Relaxed structures from a DFT study of O on S's site in free-standing monolayer GeS (puckered)

They can include metastable forms and reference structures, such as a clean host or a free molecule. Learned potentials proposed many of the starting structures, and made any amorphous part.

A slab (Ge98OS97), relaxed in r2SCAN+rVV10:
196
Lattice="24.7314 0 0 0 32.2437 0 0 0 19" pbc="T T F"
Ge 0 4.6 8.025
Ge 0 0.056 8.108
Ge 3.544 4.579 8.12
Ge 21.187 4.579 8.121
Ge 3.52 32.136 8.073
Ge 21.211 32.136 8.075
Ge 7.065 4.548 8.172
Ge 10.598 4.547 8.204
Ge 14.133 4.547 8.205
Ge 17.666 4.548 8.174
Ge 0 9.196 8.226
Ge 3.548 9.187 8.242
Ge 21.183 9.188 8.242
Ge 0 27.555 8.216
Ge 3.517 27.579 8.24
Ge 21.214 27.579 8.241
Ge 7.052 32.174 8.164
Ge 10.596 32.185 8.202
Ge 14.136 32.185 8.203
Ge 17.679 32.174 8.166
S 1.758 2.978 8.288
S 22.973 2.978 8.288
Ge 7.068 9.163 8.273
Ge 10.599 9.158 8.285
Ge 14.132 9.159 8.285
Ge 17.663 9.163 8.273
Ge 0 13.784 8.32
Ge 3.541 13.782 8.329
Ge 7.075 13.775 8.344
Ge 17.656 13.775 8.345
Ge 21.19 13.782 8.329
Ge 0 18.375 8.348
Ge 0 22.967 8.318
Ge 3.537 22.969 8.323
Ge 7.067 22.978 8.337
Ge 17.665 22.978 8.339
Ge 21.194 22.97 8.324
Ge 7.065 27.585 8.262
Ge 10.598 27.582 8.277
Ge 14.134 27.582 8.278
Ge 17.667 27.585 8.265
S 5.283 2.941 8.415
S 19.449 2.941 8.417
Ge 10.602 13.767 8.354
Ge 14.129 13.767 8.355
Ge 3.539 18.375 8.354
Ge 7.073 18.375 8.366
Ge 10.602 18.377 8.375
Ge 14.129 18.377 8.375
Ge 17.658 18.375 8.366
Ge 21.193 18.375 8.354
Ge 10.6 22.985 8.351
Ge 14.132 22.986 8.352
S 8.826 2.935 8.475
S 12.366 2.937 8.496
S 15.905 2.935 8.477
S 1.772 7.583 8.482
S 5.296 7.555 8.531
S 19.435 7.555 8.531
S 22.959 7.584 8.482
S 5.294 30.549 8.456
S 19.437 30.55 8.459
S 1.71 30.617 8.469
S 8.826 30.582 8.513
S 12.366 30.582 8.526
S 15.906 30.582 8.515
S 23.021 30.617 8.469
S 8.83 7.545 8.55
S 12.366 7.544 8.558
S 15.901 7.546 8.551
S 1.77 12.173 8.6
S 5.305 12.168 8.618
S 8.835 12.157 8.634
S 12.366 12.153 8.641
S 15.896 12.158 8.635
S 19.426 12.168 8.619
S 22.962 12.173 8.601
S 1.769 21.365 8.639
S 22.962 21.365 8.64
S 1.768 25.957 8.565
S 5.289 25.99 8.589
S 8.83 25.979 8.603
S 12.366 25.981 8.612
S 15.902 25.98 8.605
S 19.442 25.99 8.591
S 22.963 25.957 8.566
S 1.769 16.768 8.65
S 5.305 16.767 8.66
S 8.838 16.767 8.673
S 12.366 16.768 8.679
S 15.893 16.767 8.673
S 19.426 16.767 8.661
S 22.962 16.768 8.65
S 5.305 21.367 8.651
S 8.834 21.379 8.664
S 12.366 21.38 8.67
S 15.897 21.379 8.665
S 19.426 21.367 8.652
O 0 0.91 9.865
S 3.434 0.63 10.342
S 21.298 0.631 10.344
S 0 5.214 10.361
S 3.501 5.191 10.445
S 21.23 5.192 10.446
S 7.003 0.655 10.456
S 10.582 0.651 10.499
S 14.149 0.651 10.5
S 17.728 0.656 10.458
Ge 1.484 2.073 10.506
Ge 23.248 2.073 10.507
S 7.043 5.202 10.488
S 10.591 5.211 10.516
S 14.141 5.211 10.517
S 17.688 5.203 10.489
S 0 9.83 10.547
S 0 28.297 10.498
S 3.5 28.342 10.525
S 7.046 28.324 10.549
S 21.232 28.343 10.527
S 3.528 9.828 10.561
S 7.059 9.819 10.586
S 10.596 9.814 10.599
S 14.135 9.814 10.599
S 17.672 9.82 10.587
S 21.203 9.829 10.561
S 0 14.45 10.631
S 3.533 14.45 10.639
S 21.199 14.45 10.639
S 0 19.072 10.65
S 0 23.692 10.61
S 3.531 23.696 10.615
S 7.057 23.709 10.629
S 10.596 23.708 10.644
S 14.135 23.708 10.645
S 17.674 23.709 10.631
S 21.201 23.696 10.616
S 10.591 28.32 10.565
S 14.14 28.321 10.566
S 17.686 28.325 10.551
Ge 5.201 2.257 10.713
Ge 19.53 2.257 10.715
S 7.067 14.449 10.653
S 10.599 14.445 10.662
S 14.132 14.445 10.662
S 17.665 14.449 10.654
S 3.533 19.072 10.655
S 7.067 19.074 10.667
S 10.599 19.08 10.675
S 14.132 19.08 10.676
S 17.665 19.074 10.668
S 21.198 19.072 10.656
Ge 8.791 2.249 10.779
Ge 15.94 2.249 10.781
Ge 12.365 2.251 10.801
Ge 1.746 6.808 10.758
Ge 5.266 6.794 10.813
Ge 8.812 6.806 10.837
Ge 12.365 6.811 10.847
Ge 15.919 6.807 10.837
Ge 19.466 6.795 10.813
Ge 22.986 6.808 10.758
Ge 1.728 29.943 10.777
Ge 5.276 29.948 10.784
Ge 8.818 29.932 10.829
Ge 12.365 29.929 10.84
Ge 15.914 29.932 10.831
Ge 19.456 29.948 10.786
Ge 23.004 29.943 10.777
Ge 1.763 11.432 10.888
Ge 5.294 11.428 10.906
Ge 8.828 11.42 10.923
Ge 12.365 11.416 10.929
Ge 15.903 11.42 10.923
Ge 19.438 11.428 10.907
Ge 22.968 11.432 10.888
Ge 1.766 16.057 10.947
Ge 22.966 16.057 10.948
Ge 1.766 20.683 10.945
Ge 22.965 20.683 10.946
Ge 1.764 25.309 10.881
Ge 5.287 25.317 10.9
Ge 8.825 25.321 10.914
Ge 12.366 25.32 10.923
Ge 15.906 25.321 10.916
Ge 19.445 25.317 10.902
Ge 22.968 25.309 10.882
Ge 5.299 16.056 10.958
Ge 8.833 16.054 10.97
Ge 12.365 16.052 10.975
Ge 15.898 16.054 10.97
Ge 19.433 16.056 10.958
Ge 5.298 20.683 10.955
Ge 8.83 20.688 10.967
Ge 12.365 20.69 10.973
Ge 15.901 20.687 10.969
Ge 19.433 20.683 10.957

A slab (Ge50OS49, charge -1, net moment 1 μB), relaxed in rev-vdW-DF2:
100
Lattice="18.3517 0 0 0 21.881 0 0 0 19" pbc="T T F"
Ge 0.01 17.482 8.123
Ge 0.108 21.766 8.063
Ge 11.053 0.02 8.221
Ge 14.751 0.001 8.184
Ge 0.007 4.39 8.234
Ge 0.016 13.138 8.236
Ge 3.717 17.518 8.176
Ge 7.389 17.489 8.216
Ge 11.047 17.473 8.215
Ge 14.693 17.494 8.192
S 1.936 20.028 8.156
Ge 3.719 21.786 8.152
Ge 7.39 21.853 8.198
Ge 7.261 4.339 8.329
Ge 10.994 4.386 8.302
Ge 14.649 4.459 8.259
Ge 3.673 8.745 8.319
Ge 7.302 8.716 8.328
Ge 0.014 8.786 8.297
Ge 10.951 8.77 8.312
Ge 14.656 8.808 8.288
Ge 10.998 13.133 8.284
Ge 14.671 13.121 8.253
Ge 3.698 13.153 8.258
Ge 7.347 13.157 8.292
S 5.602 20.161 8.335
S 16.517 20.171 8.306
Ge 3.554 4.273 8.383
S 16.502 15.825 8.39
S 1.867 15.86 8.384
S 9.243 20.234 8.422
S 12.891 20.268 8.426
S 5.438 2.68 8.53
S 9.157 2.741 8.504
S 12.862 2.775 8.493
S 16.494 2.82 8.49
S 12.815 7.157 8.516
S 16.501 7.18 8.515
S 1.856 11.508 8.498
S 5.521 11.508 8.528
S 9.168 11.493 8.53
S 12.829 11.476 8.507
S 16.526 11.493 8.487
S 5.563 15.84 8.45
S 9.232 15.826 8.463
S 12.87 15.832 8.466
S 1.69 2.693 8.618
S 1.837 7.134 8.559
S 5.473 7.077 8.583
S 9.139 7.09 8.562
O 0.264 0.098 9.905
S 3.649 0.295 10.501
S 14.793 0.548 10.548
S 0.003 18.027 10.45
S 7.391 18.049 10.549
S 3.68 18.086 10.513
S 14.732 18.08 10.54
S 7.357 0.471 10.565
S 11.054 0.538 10.579
S 14.673 4.974 10.631
S 18.305 4.975 10.604
S 0.006 9.346 10.648
S 14.675 9.34 10.645
S 0.017 13.725 10.575
S 3.682 13.735 10.598
S 7.362 13.717 10.643
S 11.029 13.686 10.636
S 14.697 13.679 10.599
S 11.07 18.059 10.557
Ge 1.82 19.762 10.554
Ge 1.007 1.568 10.746
S 3.617 4.872 10.722
S 7.301 4.864 10.687
S 11.005 4.917 10.659
S 3.669 9.339 10.666
S 7.323 9.312 10.671
S 10.99 9.311 10.666
Ge 5.499 19.748 10.717
Ge 16.583 19.734 10.668
Ge 5.364 1.964 10.846
Ge 9.168 2.133 10.84
Ge 12.939 2.149 10.833
Ge 16.487 2.386 10.823
Ge 16.518 10.986 10.85
Ge 12.869 15.325 10.825
Ge 1.849 15.394 10.754
Ge 5.528 15.379 10.809
Ge 9.203 15.355 10.83
Ge 16.527 15.363 10.757
Ge 9.21 19.683 10.781
Ge 12.9 19.713 10.777
Ge 5.455 6.495 10.937
Ge 9.138 6.514 10.911
Ge 1.812 6.55 10.911
Ge 12.822 6.602 10.866
Ge 16.502 6.626 10.867
Ge 1.843 10.991 10.859
Ge 5.506 10.971 10.883
Ge 9.158 10.954 10.884
Ge 12.828 10.967 10.864

A slab (Ge98OS97, charge -1, net moment 1 μB), relaxed in r2SCAN+rVV10:
196
Lattice="24.7314 0 0 0 32.2437 0 0 0 19" pbc="T T F"
Ge 0.12 32.123 8.024
Ge 0.011 27.559 8.085
Ge 3.585 27.571 8.124
Ge 3.581 32.073 8.084
Ge 24.709 4.575 8.25
Ge 0.012 22.981 8.2
Ge 3.555 22.98 8.208
Ge 7.093 22.973 8.236
Ge 10.628 22.962 8.247
Ge 14.154 22.959 8.248
Ge 17.677 22.965 8.242
Ge 21.202 22.976 8.222
Ge 7.121 27.54 8.163
Ge 10.642 27.543 8.187
Ge 14.164 27.569 8.204
Ge 17.687 27.585 8.199
Ge 21.209 27.593 8.164
S 1.861 30.374 8.205
Ge 7.103 32.138 8.152
Ge 10.63 32.179 8.208
Ge 14.163 32.196 8.229
Ge 17.699 32.214 8.225
Ge 21.275 32.179 8.165
Ge 3.424 4.475 8.333
Ge 6.981 4.509 8.309
Ge 10.563 4.541 8.307
Ge 14.13 4.553 8.311
Ge 17.68 4.556 8.319
Ge 21.155 4.631 8.262
Ge 0.006 9.19 8.349
Ge 17.619 9.207 8.344
Ge 21.178 9.221 8.337
Ge 0.002 13.78 8.347
Ge 21.191 13.782 8.344
Ge 0.005 18.377 8.289
Ge 3.54 18.379 8.295
Ge 7.072 18.377 8.306
Ge 10.601 18.371 8.312
Ge 14.131 18.364 8.311
Ge 17.664 18.366 8.306
Ge 21.2 18.372 8.295
S 22.989 30.519 8.342
Ge 3.519 9.145 8.372
Ge 7.022 9.118 8.379
Ge 10.555 9.128 8.374
Ge 14.097 9.152 8.363
Ge 3.535 13.773 8.356
Ge 7.057 13.76 8.362
Ge 10.577 13.756 8.363
Ge 14.102 13.769 8.36
Ge 17.643 13.78 8.352
S 22.956 25.95 8.43
S 1.8 25.958 8.412
S 5.395 30.475 8.366
S 1.78 21.374 8.529
S 5.32 21.368 8.544
S 22.973 21.372 8.534
S 5.352 25.935 8.468
S 8.891 25.921 8.49
S 12.411 25.943 8.507
S 15.927 25.963 8.509
S 19.442 25.972 8.497
S 8.892 30.547 8.462
S 12.403 30.577 8.5
S 15.928 30.587 8.498
S 19.461 30.598 8.468
S 1.636 2.925 8.592
S 5.223 2.892 8.555
S 8.795 2.929 8.558
S 12.356 2.946 8.575
S 15.906 2.952 8.588
S 19.457 2.97 8.595
S 22.911 3.028 8.568
S 15.877 7.567 8.647
S 19.398 7.623 8.616
S 22.945 7.618 8.622
S 1.772 16.774 8.614
S 5.304 16.774 8.623
S 8.833 16.768 8.63
S 12.363 16.762 8.63
S 15.897 16.758 8.626
S 19.433 16.764 8.619
S 22.969 16.77 8.613
S 12.39 21.35 8.566
S 8.857 21.359 8.559
S 15.916 21.351 8.565
S 19.44 21.356 8.552
S 5.259 7.52 8.681
S 8.792 7.517 8.67
S 12.335 7.536 8.66
S 1.747 7.565 8.661
S 1.766 12.176 8.663
S 5.291 12.163 8.674
S 8.814 12.15 8.676
S 12.342 12.155 8.672
S 15.874 12.175 8.662
S 19.415 12.181 8.652
S 22.96 12.18 8.652
O 0.251 0.288 9.792
S 3.477 0.411 10.372
S 7.11 28.24 10.448
S 0.025 28.25 10.356
S 3.559 28.277 10.409
S 7.044 0.544 10.462
S 10.596 0.601 10.517
S 14.15 0.615 10.539
S 17.711 0.614 10.529
S 21.317 0.572 10.483
S 0.019 23.715 10.478
S 3.548 23.705 10.49
S 7.094 23.679 10.527
S 10.634 23.669 10.539
S 14.164 23.675 10.539
S 17.689 23.683 10.531
S 21.217 23.695 10.507
S 10.639 28.249 10.479
S 14.169 28.272 10.497
S 17.704 28.291 10.489
S 21.247 28.304 10.453
Ge 1.775 29.926 10.541
S 3.47 5.165 10.649
S 7.011 5.159 10.629
S 10.566 5.188 10.625
S 14.12 5.218 10.623
S 17.667 5.254 10.62
S 21.168 5.32 10.582
S 24.677 5.255 10.583
S 0 14.495 10.643
S 21.197 14.489 10.642
S 0.009 19.108 10.575
S 3.538 19.11 10.581
S 7.072 19.104 10.594
S 10.608 19.091 10.602
S 14.143 19.081 10.603
S 17.677 19.083 10.597
S 21.211 19.098 10.583
Ge 23.047 29.929 10.643
Ge 1.069 1.636 10.663
S 7.04 9.837 10.678
S 10.571 9.833 10.674
S 3.516 9.861 10.676
S 14.108 9.853 10.666
S 17.64 9.883 10.655
S 21.18 9.888 10.651
S 24.719 9.881 10.659
S 3.531 14.496 10.65
S 7.059 14.488 10.655
S 10.587 14.48 10.657
S 14.119 14.482 10.656
S 17.658 14.485 10.65
Ge 1.787 25.344 10.727
Ge 22.982 25.334 10.741
Ge 5.326 29.886 10.688
Ge 5.133 2.028 10.807
Ge 8.771 2.16 10.836
Ge 1.774 20.731 10.84
Ge 22.976 20.724 10.844
Ge 5.325 25.311 10.773
Ge 8.865 25.29 10.801
Ge 12.397 25.287 10.815
Ge 15.927 25.297 10.814
Ge 19.456 25.308 10.798
Ge 8.857 29.851 10.762
Ge 12.392 29.867 10.794
Ge 15.937 29.893 10.793
Ge 19.488 29.911 10.763
Ge 12.361 2.201 10.86
Ge 15.946 2.2 10.872
Ge 19.594 2.179 10.876
Ge 22.858 2.424 10.859
Ge 12.333 6.797 10.949
Ge 15.886 6.829 10.94
Ge 19.409 6.901 10.913
Ge 22.949 6.888 10.918
Ge 1.766 16.108 10.924
Ge 5.298 16.105 10.932
Ge 8.826 16.096 10.937
Ge 12.353 16.092 10.938
Ge 15.889 16.092 10.935
Ge 19.429 16.097 10.927
Ge 22.964 16.104 10.922
Ge 5.306 20.725 10.854
Ge 8.844 20.712 10.87
Ge 12.38 20.699 10.877
Ge 15.912 20.696 10.875
Ge 19.442 20.707 10.861
Ge 1.733 6.8 10.954
Ge 5.238 6.752 10.971
Ge 8.773 6.764 10.957
Ge 8.806 11.44 10.975
Ge 12.335 11.446 10.97
Ge 1.758 11.476 10.967
Ge 5.284 11.455 10.976
Ge 15.868 11.473 10.963
Ge 19.412 11.488 10.955
Ge 22.955 11.486 10.956

A slab (Ge50OS49, charge -2), relaxed in rev-vdW-DF2:
100
Lattice="18.3517 0 0 0 21.881 0 0 0 19" pbc="T T F"
Ge 7.345 13.123 8.116
Ge 11.007 13.122 8.116
Ge -0.001 13.177 8.135
Ge 3.677 13.171 8.131
Ge 14.674 13.171 8.131
Ge 7.364 17.44 8.1
Ge 10.987 17.441 8.1
Ge 0 17.499 8.079
Ge 7.318 4.34 8.235
Ge 11.033 4.34 8.235
Ge 0 4.427 8.177
Ge 3.626 4.377 8.219
Ge 14.724 4.376 8.219
Ge -0.001 8.801 8.172
Ge 3.681 8.789 8.17
Ge 7.348 8.785 8.177
Ge 11.003 8.785 8.177
Ge 14.67 8.789 8.17
Ge 3.707 17.528 8.225
Ge 14.644 17.528 8.225
S 1.877 20.094 8.204
S 16.475 20.096 8.204
Ge 3.644 21.828 8.175
Ge 14.707 21.83 8.176
Ge 7.302 21.854 8.234
Ge 11.049 21.854 8.234
S 9.176 11.428 8.298
S 1.839 11.52 8.349
S 5.482 11.496 8.342
S 12.869 11.495 8.343
S 16.512 11.52 8.349
S 5.565 15.785 8.27
S 9.176 15.788 8.319
S 12.786 15.786 8.27
S 1.845 15.859 8.303
S 16.505 15.859 8.304
S 5.509 7.141 8.404
S 9.175 7.136 8.42
S 12.842 7.141 8.404
S 1.834 7.166 8.409
S 16.517 7.166 8.409
S 5.495 20.2 8.437
S 12.856 20.201 8.437
S 9.175 20.253 8.404
S 5.464 2.732 8.466
S 9.175 2.715 8.465
S 12.886 2.732 8.466
S 1.789 2.801 8.479
S 16.561 2.801 8.479
Ge 0.001 21.62 8.755
S 0 17.986 10.423
S 3.531 0.495 10.515
S 14.819 0.496 10.516
S 0 9.376 10.518
S 3.666 9.356 10.514
S 7.333 9.361 10.515
S 11.018 9.36 10.515
S 14.684 9.356 10.514
S 7.347 13.614 10.451
S 11.004 13.614 10.451
S 0 13.7 10.469
S 3.673 13.734 10.475
S 14.678 13.734 10.475
S 7.378 17.975 10.458
S 10.973 17.975 10.458
S 7.311 0.518 10.583
S 11.039 0.518 10.583
S 7.334 4.946 10.57
S 11.016 4.946 10.57
S 0 5.027 10.561
S 3.673 5.01 10.567
S 14.677 5.009 10.567
Ge 5.496 15.417 10.647
Ge 12.855 15.417 10.647
S 3.778 17.813 10.563
S 14.573 17.814 10.563
Ge 1.459 19.939 10.558
Ge 16.891 19.938 10.558
Ge 1.84 11.018 10.705
Ge 5.51 11.007 10.704
Ge 9.175 11.033 10.669
Ge 12.841 11.007 10.704
Ge 16.511 11.018 10.705
Ge 9.175 15.222 10.683
Ge 1.839 15.381 10.662
Ge 16.512 15.381 10.662
Ge 9.175 19.614 10.732
Ge 5.369 2.081 10.799
Ge 9.175 2.136 10.812
Ge 12.981 2.082 10.799
Ge 5.515 6.62 10.759
Ge 9.175 6.576 10.772
Ge 12.836 6.62 10.759
Ge 1.853 6.651 10.771
Ge 16.498 6.65 10.771
Ge 5.454 19.517 10.78
Ge 12.897 19.517 10.78
O 0 1.505 10.869
Ge 1.642 2.364 10.921
Ge 16.709 2.364 10.921

A slab (Ge98OS97, charge -2), relaxed in r2SCAN+rVV10:
196
Lattice="24.7314 0 0 0 32.2437 0 0 0 19" pbc="T T F"
Ge 10.61 22.892 8.098
Ge 14.121 22.892 8.099
Ge -0.001 23.027 8.146
Ge 3.541 23.031 8.15
Ge 7.095 22.966 8.13
Ge 17.636 22.966 8.133
Ge 7.106 27.503 8.077
Ge 10.613 27.534 8.1
Ge 14.119 27.535 8.101
Ge 17.626 27.504 8.08
Ge -0.001 27.583 8.087
Ge 3.499 32.107 8.114
Ge 21.231 32.107 8.116
Ge 3.501 4.577 8.222
Ge 21.229 4.577 8.224
Ge 0 4.651 8.194
Ge 3.534 13.808 8.25
Ge -0.001 18.426 8.205
Ge 3.532 18.412 8.198
Ge 7.061 18.386 8.191
Ge 10.599 18.36 8.19
Ge 14.133 18.361 8.191
Ge 17.671 18.386 8.194
Ge 21.198 18.412 8.2
Ge 21.19 23.031 8.152
Ge 3.595 27.57 8.217
Ge 21.135 27.57 8.219
S 1.809 30.41 8.208
S 22.921 30.41 8.208
Ge 6.988 32.117 8.202
Ge 17.743 32.118 8.205
Ge 10.575 32.191 8.19
Ge 14.157 32.191 8.192
Ge 7.013 4.52 8.253
Ge 10.574 4.517 8.257
Ge 14.157 4.517 8.258
Ge 17.718 4.521 8.255
Ge 10.6 9.149 8.277
Ge 14.132 9.15 8.278
Ge 0 9.224 8.264
Ge 3.54 9.215 8.266
Ge 7.077 9.186 8.269
Ge 17.654 9.186 8.271
Ge 21.191 9.215 8.268
Ge 0 13.813 8.25
Ge 7.07 13.795 8.25
Ge 10.601 13.787 8.253
Ge 14.13 13.787 8.254
Ge 17.662 13.795 8.253
Ge 21.196 13.808 8.252
S 5.386 25.854 8.327
S 19.344 25.854 8.33
S 8.848 21.292 8.413
S 12.366 21.274 8.42
S 15.883 21.292 8.415
S 1.776 21.4 8.445
S 5.298 21.385 8.438
S 19.433 21.385 8.441
S 22.954 21.4 8.446
S 8.887 25.901 8.377
S 12.366 25.919 8.384
S 15.844 25.902 8.38
S 1.773 25.954 8.383
S 22.957 25.954 8.385
S 8.829 30.569 8.449
S 12.366 30.599 8.45
S 5.241 2.942 8.53
S 8.795 2.924 8.541
S 12.366 2.929 8.541
S 15.936 2.924 8.544
S 19.489 2.942 8.532
S 1.72 3.046 8.523
S 23.011 3.046 8.524
S 12.366 16.745 8.502
S 1.762 16.806 8.513
S 5.29 16.783 8.51
S 8.82 16.764 8.505
S 15.911 16.764 8.507
S 19.441 16.783 8.513
S 22.969 16.806 8.514
S 5.272 30.499 8.498
S 19.459 30.499 8.501
S 15.902 30.569 8.453
S 12.366 7.543 8.578
S 1.769 7.628 8.561
S 5.304 7.605 8.558
S 8.827 7.56 8.575
S 15.904 7.56 8.577
S 19.427 7.605 8.561
S 22.962 7.628 8.562
S 1.766 12.206 8.558
S 5.299 12.197 8.557
S 8.834 12.184 8.56
S 12.366 12.179 8.563
S 15.897 12.184 8.561
S 19.432 12.197 8.56
S 22.965 12.206 8.559
Ge -0.001 31.899 8.811
S 3.333 0.583 10.403
S 21.398 0.583 10.405
S 7.108 23.626 10.405
S 10.62 23.599 10.385
S 14.11 23.599 10.386
S 17.623 23.626 10.408
S 0 23.691 10.42
S 3.551 23.736 10.431
S 21.18 23.736 10.434
S 7.129 28.175 10.378
S 10.619 28.228 10.397
S 14.111 28.227 10.399
S 17.601 28.175 10.382
S -0.001 28.264 10.364
S 6.991 0.575 10.501
S 10.574 0.606 10.505
S 14.157 0.606 10.507
S 17.74 0.575 10.505
S 0 5.329 10.548
S 3.531 5.31 10.541
S 21.2 5.31 10.543
S 0 14.527 10.542
S 3.528 14.52 10.542
S 7.06 14.505 10.542
S 10.595 14.499 10.544
S 14.136 14.499 10.546
S 17.671 14.505 10.545
S 21.203 14.52 10.544
S 0 19.142 10.487
S 3.533 19.125 10.48
S 7.058 19.1 10.476
S 10.597 19.05 10.48
S 14.133 19.05 10.481
S 17.673 19.1 10.478
S 21.199 19.125 10.481
S 3.644 27.982 10.497
S 21.087 27.982 10.499
Ge 1.436 30.171 10.534
Ge 23.294 30.17 10.534
S 7.04 5.238 10.556
S 10.588 5.217 10.56
S 14.143 5.217 10.561
S 17.691 5.239 10.559
S 0 9.919 10.572
S 3.537 9.914 10.572
S 7.069 9.897 10.569
S 10.599 9.873 10.571
S 14.132 9.873 10.572
S 17.662 9.897 10.571
S 21.195 9.914 10.574
Ge 5.304 20.744 10.741
Ge 8.843 20.7 10.727
Ge 12.365 20.665 10.739
Ge 15.888 20.7 10.729
Ge 19.428 20.743 10.743
Ge 1.772 20.765 10.744
Ge 22.959 20.765 10.745
Ge 8.858 25.221 10.682
Ge 12.365 25.216 10.679
Ge 15.872 25.221 10.684
Ge 1.761 25.352 10.686
Ge 5.335 25.366 10.654
Ge 19.396 25.366 10.657
Ge 22.97 25.352 10.687
Ge 8.822 29.801 10.723
Ge 12.365 29.832 10.727
Ge 15.908 29.8 10.727
O 0 1.64 10.835
Ge 5.123 2.11 10.798
Ge 19.608 2.11 10.801
Ge 8.754 2.173 10.829
Ge 12.365 2.188 10.831
Ge 15.976 2.172 10.832
Ge 1.766 16.143 10.816
Ge 5.298 16.13 10.814
Ge 8.829 16.117 10.813
Ge 12.365 16.113 10.812
Ge 15.902 16.117 10.815
Ge 19.433 16.13 10.817
Ge 22.965 16.143 10.817
Ge 5.234 29.658 10.785
Ge 19.497 29.659 10.787
Ge 1.63 2.434 10.922
Ge 23.101 2.435 10.923
Ge 8.815 6.819 10.868
Ge 12.365 6.809 10.869
Ge 15.916 6.819 10.869
Ge 1.778 6.908 10.866
Ge 5.298 6.875 10.857
Ge 19.433 6.875 10.859
Ge 22.954 6.908 10.867
Ge 1.769 11.521 10.863
Ge 5.307 11.511 10.861
Ge 8.839 11.492 10.86
Ge 12.365 11.479 10.862
Ge 15.892 11.492 10.862
Ge 19.425 11.511 10.863
Ge 22.963 11.521 10.864
